Relaxed structures: amorphous Bi57Al43 oxide

A learned potential made each cell by melting and quenching, and DFT then relaxed it at 0 K.

A cell of the glass, with its volume free (Al17Bi23O60), relaxed in r2SCAN+rVV10:
100
Lattice="11.4174 0 0 0 11.4174 0 0 0 11.4174" pbc="T T T"
Bi 6.187 10.041 0.035
O 10.189 10.134 0.02
Bi 2.99 9.236 0.091
O 2.365 6.741 0.187
O 1.524 11.215 0.226
O 5.15 8.14 0.391
O 5.858 5.321 0.795
O 10.908 7.423 0.895
O 4.428 10.775 1.078
Al 9.764 6.083 1.248
O 7.465 2.904 1.489
O 0.325 1.97 1.63
O 10.856 4.842 1.659
O 7.386 10.067 1.739
Al 1.183 0.44 1.835
Bi 9.157 1.415 1.879
O 1.918 4.049 1.906
Bi 1.684 6.219 2.129
Bi 5.86 6.969 2.076
Bi 9.943 9.011 2.1
Bi 5.491 3.487 2.264
O 8.643 6.86 2.351
Al 0.087 3.496 2.537
O 0.046 10.708 2.557
O 3.781 6.446 2.787
Al 3.937 10.762 2.773
O 2.611 0.495 2.862
O 9.88 2.835 3.234
O 3.085 9.26 3.233
Al 7.087 10.501 3.408
O 7.877 0.682 3.541
O 6.156 5.033 3.621
O 11.312 8.264 3.804
O 5.382 10.72 3.807
O 5.617 2.344 4.157
O 0.383 3.973 4.265
O 8.049 9.351 4.303
Bi 1.11 10.056 4.374
Bi 8.018 6.661 4.587
Al 7.141 1.723 4.732
Bi 4.008 7.756 4.699
Al 9.896 3.626 4.841
O 9.611 5.363 4.843
O 0.964 1.358 5.209
Bi 2.094 3.062 5.162
O 8.111 3.029 5.37
Bi 0.137 6.836 5.46
O 2.109 8.056 5.471
O 10.418 10.583 5.538
Bi 5.402 4.346 5.662
Al 9.033 9.512 5.743
O 3.623 5.794 5.935
O 9.413 7.755 6.024
Bi 4.663 0.109 6.104
O 6.795 0.706 6.133
O 6.78 5.827 6.413
O 10.219 3.054 6.514
O 4.533 9.227 6.586
Bi 11.368 0.539 6.899
O 3.988 2.076 6.959
O 1.611 4.128 7.027
O 1.785 10.896 7.017
O 0.092 8.311 7.101
O 8.068 9.855 7.147
Al 8.439 2.926 7.159
Al 2.858 5.334 7.484
O 6.634 3.481 7.611
Al 7.513 11.39 7.723
Al 9.938 7.517 7.814
Bi 2.116 8.908 7.765
O 10.965 5.989 7.912
Al 7.396 5.321 7.996
O 8.588 1.387 8.052
O 5.778 11.138 8.191
Bi 11.126 3.962 8.347
Bi 5.696 8.984 8.293
O 8.768 4.173 8.441
O 4.219 4.587 8.354
O 8.368 6.809 8.36
Bi 4.943 2.631 8.717
O 2.396 6.555 8.654
O 10.092 8.405 9.311
O 11.012 0.351 9.464
Al 9.36 0.899 9.63
O 6.574 5.727 9.583
O 4.045 9.396 9.627
O 8.257 10.916 9.617
O 1.228 9.185 9.954
Bi 0.637 6.843 10.121
Al 7.972 6.796 10.08
Al 9.099 9.46 10.214
O 0.961 4.547 10.306
Bi 4.372 5.774 10.403
Al 0.277 10.583 10.573
O 9.193 2.157 10.842
Bi 7.732 3.737 10.844
O 7.807 8.38 10.782
O 3.986 3.715 10.93
O 8.849 5.632 11.157
Bi 1.947 3.058 11.392

A cell of the glass, with its volume free (Al17Bi23O60), relaxed in r2SCAN+rVV10:
100
Lattice="11.417 0 0 0 11.417 0 0 0 11.417" pbc="T T T"
O 1.578 1.433 0.048
Al 0.965 11.15 0.212
Bi 3.972 0.963 0.442
O 5.193 10.207 0.466
O 4.263 3.439 0.623
Al 9.49 6.081 0.808
O 7.452 8.759 0.914
Bi 9.665 9.416 0.869
O 9.653 2.666 1.047
Bi 6.044 6.722 1.022
Bi 7.184 2.307 1.156
O 7.898 0.263 1.423
O 2.488 10.707 1.379
O 10.405 7.483 1.478
O 11.221 10.993 1.577
Bi 1.115 6.246 1.883
O 2.269 7.963 2.122
O 5.307 1.231 2.243
Al 4.401 4.192 2.212
O 6.059 4.836 2.22
O 9.273 5.296 2.361
Al 9.712 3.618 2.526
O 3.402 5.63 2.473
Bi 6.634 9.833 2.604
Bi 9.574 0.524 2.946
O 5.977 7.701 2.964
O 8.993 9.745 2.987
Bi 1.52 9.668 3.082
O 8.382 2.758 3.303
O 11.275 3.439 3.307
Bi 1.565 1.814 3.5
O 3.992 3.197 3.645
Al 4.857 1.523 3.92
O 0.225 6.758 3.866
Bi 9.593 7.187 4.101
Bi 3.993 6.863 4.195
O 3.316 0.728 4.435
O 3.156 9.329 4.443
Bi 7.046 4.127 4.541
O 0.163 0.63 4.583
O 5.568 11.064 4.76
O 6.148 2.182 4.934
O 8.873 0.513 5.128
O 1.879 2.993 5.213
Al 3.382 4.057 5.248
O 2.434 5.605 5.206
Bi 0.086 4.281 5.326
O 4.994 5.086 5.299
Al 3.881 10.688 5.272
O 9.155 5.368 5.417
Al 10.421 1.01 5.896
O 10.458 8.219 5.859
Bi 7.031 0.352 6.155
O 10.375 2.709 6.29
O 7.641 9.64 6.423
Bi 1.156 7.234 6.723
O 3.836 3.615 6.945
O 6.959 4.1 6.909
O 3.747 10.551 6.992
O 10.587 11.169 7.146
Al 5.294 4.69 7.224
Bi 9.479 9.178 7.436
Bi 9.02 4.849 7.504
O 11.249 5.753 7.538
O 5.082 6.303 7.844
Bi 5.896 8.505 7.791
Bi 1.131 10.815 8.097
Al 3.166 2.585 8.219
O 8.35 6.758 8.156
O 1.673 1.636 8.294
O 2.32 6.237 8.288
O 0.492 8.581 8.442
O 4.453 1.451 8.534
Al 4.24 11.135 8.564
O 5.9 10.591 8.718
Bi 6.654 2.285 8.988
Al 3.838 6.677 9.021
O 4.07 8.409 9.124
O 5.407 3.963 9.174
Bi 0.859 5.054 9.512
O 2.749 3.572 9.647
O 6.952 8.365 9.663
O 10.971 2.872 9.752
Al 8.304 7.248 9.846
O 0.179 0.057 9.906
Al 0.838 1.748 9.887
O 3.145 10.825 9.942
Al 0.212 8.143 10.141
O 9.86 8.001 10.217
O 8.081 3.164 10.356
Al 4.172 4.22 10.466
O 4.082 5.948 10.594
Bi 6.936 10.441 10.669
O 6.078 1.265 10.816
O 1.12 6.796 10.817
Al 9.753 3.376 10.859
O 10.318 5.038 11.107
O 0.956 9.385 11.139
Bi 3.258 9.019 11.2
O 7.972 6.317 11.343

A cell of the glass, with its volume free (Al18Bi22O60), relaxed in r2SCAN+rVV10:
100
Lattice="11.4234 0 0 0 11.4234 0 0 0 11.4234" pbc="T T T"
O 4.264 2.716 0.006
O 6.797 7.305 0.003
O 1.241 3.165 0.133
O 8.463 9.379 0.104
O 6.989 2.141 0.212
O 10.089 4.363 0.184
Al 2.386 7.365 0.239
Al 8.712 5.469 0.291
Bi 5.258 0.871 0.427
Bi 10.763 9.131 0.53
O 0.499 7.143 0.689
Al 0.596 0.87 0.925
Al 2.783 2.723 0.915
O 2.989 5.84 0.899
Al 11.253 3.569 1.178
O 2.359 1.047 1.326
Al 6.654 3.575 1.282
O 5.576 9.451 1.308
O 0.733 10.609 1.422
Al 2.559 10.557 1.439
O 2.569 8.64 1.547
O 5.539 4.971 1.586
O 10.935 1.936 1.807
Bi 7.619 8.404 1.812
O 8.556 6.176 1.926
Al 3.888 5.087 2.155
O 5.724 2.344 2.526
O 3.108 3.518 2.46
O 7.943 3.676 2.52
O 9.884 8.875 2.486
O 0.212 4.517 2.586
Bi 10.863 6.525 2.85
Bi 4.239 8.596 2.902
O 3.488 10.574 3.001
Al 7.88 5.295 3.484
Al 7.024 2.551 3.781
O 3.977 5.851 3.764
Bi 4.06 1.968 3.956
Bi 10.34 2.661 3.981
O 6.693 6.616 4.118
O 8.446 1.541 4.277
O 9.425 5.637 4.349
O 6.807 4.164 4.576
O 7.616 9.384 4.667
Bi 9.546 10.335 4.689
Bi 2.167 4.859 4.832
Al 5.374 5.191 4.818
O 0.841 6.926 4.758
O 0.12 1.214 4.892
O 5.979 1.469 4.953
O 4.155 3.758 5.143
O 3.433 8.414 5.252
Bi 1.342 8.994 5.257
Al 7.104 7.825 5.371
Bi 5.35 10.487 5.713
O 10.41 8.665 5.772
Bi 10.24 6.6 6.275
O 1.702 2.937 6.392
O 10.126 2.872 6.374
O 5.82 8.512 6.375
Bi 7.877 1.526 6.514
O 5.437 5.847 6.464
Al 0.316 1.786 6.598
O 8.064 6.973 6.619
O 9.368 11.404 6.624
O 2.625 5.667 6.747
Bi 3.941 7.459 7.158
O 1.762 8.662 7.298
O 6.716 11.14 7.254
O 0.715 0.141 7.385
Al 6.922 5.83 7.431
O 4.187 10.714 7.613
O 7.678 4.287 7.668
Bi 3.018 3.676 7.871
Bi 9.726 3.789 8.262
O 10.932 7.136 8.386
O 11.23 2.156 8.48
Al 5.654 10.911 8.648
Al 0.785 8.288 8.691
Bi 10.409 0.057 8.81
O 6.419 6.569 8.935
Bi 2.319 11.062 8.893
O 8.556 2.113 8.968
O 2.535 1.759 9.109
O 1.382 4.139 9.113
O 0.226 9.759 9.431
Bi 6.675 2.907 9.638
O 5.647 0.893 9.667
Bi 7.846 8.165 9.721
Al 1.046 2.463 9.815
O 5.866 9.584 9.763
O 1.726 7.441 9.929
Bi 0.052 5.908 10.215
O 0.361 0.913 10.59
O 9.322 6.695 10.598
Bi 5.279 5.911 10.828
O 4.066 7.725 10.936
Al 4.811 9.27 11.142
O 7.302 4.554 11.204
O 3.503 10.502 11.265

A cell of the glass, with its volume free (Al17Bi23O60), relaxed in r2SCAN+rVV10:
100
Lattice="11.4564 0 0 0 11.4564 0 0 0 11.4564" pbc="T T T"
O 7.522 4.4 0.061
Al 5.994 8.769 0.167
Bi 10.879 10.343 0.204
Bi 11.082 5.521 0.474
O 6.647 6.936 0.591
O 4.398 7.968 0.596
O 4.269 2.038 0.673
Bi 2.932 0.37 0.776
O 10.926 0.983 0.793
Al 4.995 6.294 0.751
O 9.365 6.685 0.876
Bi 6.323 0.137 1.363
O 9.883 3.679 1.396
O 6.904 9.535 1.506
Al 8.158 4.098 1.69
Bi 2.371 7.854 1.831
Bi 3.17 3.581 2.051
O 4.818 5.29 2.143
O 1.517 9.746 2.07
O 7.222 2.735 2.246
O 4.422 11.06 2.206
O 2.068 1.605 2.271
Bi 8.013 7.351 2.498
Bi 11.399 2.11 2.972
O 7.893 5.292 2.96
O 1.037 6.831 3.212
Bi 9.207 10.753 3.194
O 3.634 8.531 3.428
O 11.286 11.329 3.369
O 6.949 0.27 3.508
O 9.885 8.518 3.505
Al 7.561 1.924 3.724
Al 1.185 10.325 3.747
Al 4.061 10.26 3.735
O 4.285 2.98 3.769
O 1.62 3.801 3.768
O 9.297 1.601 3.852
Bi 5.714 4.74 4.137
Al 11.255 7.634 4.164
O 2.637 11.07 4.311
O 3.76 5.878 4.64
O 6.002 7.372 4.649
Al 4.254 7.558 4.77
O 0.789 8.993 4.948
O 5.142 9.988 5.072
Bi 2.842 1.916 5.226
O 6.976 2.594 5.207
Bi 1.715 5.349 5.16
O 10.823 6.338 5.237
O 0.372 1.763 5.275
O 9.173 10.904 5.266
Bi 9.977 1.321 6.103
Al 6.917 7.817 6.086
O 8.317 6.891 6.158
O 3.344 8.216 6.202
Bi 6.256 11.325 6.159
Al 9.629 5.859 6.419
O 5.851 4.759 6.55
Al 1.71 8.926 6.549
Bi 9.793 9.197 6.521
O 2.346 3.694 6.622
O 9.216 4.159 6.636
O 7.568 9.391 6.611
O 4.506 1.33 6.702
Bi 7.277 3.332 7.172
O 2.136 10.467 7.176
O 5.713 7.504 7.365
O 10.658 11.075 7.387
Al 4.449 8.742 7.499
O 0.823 8.016 7.736
Al 5.428 5.836 7.855
O 5.289 10.273 7.919
O 3.69 5.838 8.126
O 10.29 6.16 8.055
Al 2.866 4.261 8.188
Bi 1.09 0.273 8.456
Al 4.484 1.523 8.463
Bi 11.099 4.05 8.469
O 9.66 8.784 8.787
O 3.882 3.106 8.949
Al 11.008 7.57 8.859
O 6.403 5.154 9.141
O 3.725 8.712 9.105
O 6.107 1.76 9.155
Bi 7.967 10.103 9.222
O 10.685 2.018 9.341
O 1.567 4.803 9.261
O 3.48 0.375 9.381
Al 4.37 10.334 9.496
Bi 2.657 6.794 9.853
O 7.063 8.499 10.175
O 0.844 10.504 10.163
O 10.121 4.492 10.314
Bi 8.006 6.208 10.403
O 0.12 7.163 10.472
Bi 5.492 3.44 10.561
O 9.015 11.063 10.847
O 4.089 5.46 10.954
O 5.277 10.343 10.98
Bi 9.478 2.103 11.059

A cell of the glass, with its volume free (Al17Bi23O60), relaxed in r2SCAN+rVV10:
100
Lattice="11.4109 0 0 0 11.4109 0 0 0 11.4109" pbc="T T T"
Al 10.857 4.067 0.136
Al 1.196 7.081 0.148
O 0.372 0.047 0.231
Bi 5.066 4.803 0.216
O 3.311 3.319 0.357
O 5.851 2.808 0.591
O 2.888 7.315 0.732
O 2.765 0.875 0.785
Al 4.408 1.696 0.983
Bi 2.216 10.187 0.972
O 0.427 2.863 1.086
O 9.74 5.017 1.143
Bi 8 3.635 1.225
O 8.968 11.099 1.38
O 5.144 -0.001 1.538
O 0.131 7.314 1.622
Bi 10.717 0.525 2.218
Bi 2.242 3.679 2.188
Al 3.501 7.442 2.386
O 0.544 10.186 2.527
O 4.689 8.701 2.551
O 4.008 2.359 2.67
Al 0.492 8.491 2.877
O 3.587 5.767 2.975
Bi 10.306 5.882 3
Al 5.099 10.347 2.951
O 8.475 6.853 3.235
Bi 8.316 9.402 3.297
O 2.125 8.031 3.404
O 3.706 11.085 3.818
O 1.683 1.832 3.887
O 6.574 10.492 3.881
Al 3.407 1.404 4.028
O 10.792 8.016 4.091
O 9.733 10.831 4.174
O 8.695 4.753 4.599
Bi 4.86 5.03 4.817
O 9.568 2.129 4.88
Bi 1.919 6.333 4.929
Al 8.314 6.465 5.03
O 2.863 4.078 5.302
O 8.14 8.381 5.302
Bi 0.597 2.862 5.413
Al 9.826 0.53 5.536
O 4.34 1.864 5.466
O 3.884 6.83 5.52
Bi 3.101 9.648 5.468
Al 8.738 3.429 5.716
Bi 6.352 0.864 5.881
O 6.79 6.178 5.983
Bi 10.443 8.655 6.144
O 0.045 0.85 6.163
O 9.813 6.604 6.166
O 1.266 7.956 6.257
O 7.219 2.874 6.436
O 4.953 10.284 6.363
Al 3.61 2.949 6.727
Bi 6.351 8.336 6.699
O 8.77 0 6.804
O 2.371 11.183 6.756
O 4.707 4.399 6.949
O 9.819 3.946 7.085
O 1.873 2.491 7.165
Al 1.143 0.856 7.616
Al 10.222 5.613 7.6
O 0.62 5.807 7.742
Bi 6.499 5.007 7.958
O 6.445 0.362 8.058
O 4.209 1.924 8.144
Al 1.391 7.595 8.052
O 2.996 8.563 8.22
O 7.821 9.125 8.237
Al 7.984 10.906 8.277
O 11.239 8.351 8.364
Bi 3.876 10.99 8.413
O 6.023 7.06 8.585
O 11.233 1.329 8.809
O 9.045 6.159 8.781
Bi 9.519 2.475 9.029
O 1.899 0.115 9.167
Bi 5.896 2.201 9.385
Bi 1.6 4.676 9.353
O 4.905 4.366 9.593
O 10.978 3.971 9.72
O 1.91 6.823 9.69
O 8.683 0.118 9.766
Bi 11.155 10.007 9.765
Bi 8.009 7.565 9.938
Bi 3.962 7.716 9.958
O 4.892 0.841 10.613
Bi 1.446 1.694 10.722
O 4.026 9.727 10.737
O 9.46 9.085 10.786
O 1.039 8.852 11.013
O 6.858 9.896 11.149
Al 8.476 10.52 11.221
O 9.409 2.783 11.284
O 7.223 5.039 11.295
O 0.857 5.297 11.399
Al 5.367 10.69 11.36
